Relaxed surfaces of MgHf2FN3 (R-3m)

Miller indices refer to the conventional cell with roughly a = 3.4 Å, c = 47.0 Å. A slab's termination, or an adsorbate's site, needn't be the most stable one. Unless it was free, the lattice is the bulk crystal's, which may come from another functional.

A (0001) slab (2 F, 4 Hf, 2 Mg and 6 N atoms), relaxed in r2SCAN+rVV10:
14
Lattice="3.3084 0 0 -1.6542 2.8651 0 0 0 30.1956" pbc="T T F"
F 0 0 7.446
Mg 0 1.91 8.294
N 1.654 0.955 9.642
Hf 0 0 10.821
N 0 1.91 11.97
Hf 1.654 0.955 13.647
N 0 0 14.225
N 1.654 0.955 15.97
Hf 0 0 16.548
N 0 1.91 18.226
Hf 1.654 0.955 19.374
N 0 0 20.554
Mg 0 1.91 21.901
F 1.654 0.955 22.749

A (0001) slab (4 F, 8 Hf, 4 Mg and 12 N atoms), relaxed in r2SCAN+rVV10 with the first 16 atoms held:
28
Lattice="3.3084 0 0 -1.6542 2.8651 0 0 0 47.0194" pbc="T T F"
N 0 0 14.226
N 1.654 0.955 15.969
Hf 0 0 16.548
N 0 1.91 18.227
Hf 1.654 0.955 19.375
N 0 0 20.555
Mg 0 1.91 21.907
F 1.654 0.955 22.696
F 0 1.91 24.324
Mg 1.654 0.955 25.112
N 0 0 26.464
Hf 0 1.91 27.645
N 1.654 0.955 28.793
Hf 0 0 30.471
N 0 1.91 31.05
N 0 0 32.793
F 0 0 7.446
Mg 0 1.91 8.294
N 1.654 0.955 9.642
Hf 0 0 10.821
N 0 1.91 11.97
Hf 1.654 0.955 13.647
Hf 0 1.91 33.372
N 1.654 0.955 35.049
Hf 0 0 36.198
N 0 1.91 37.378
Mg 1.654 0.955 38.725
F 0 0 39.573
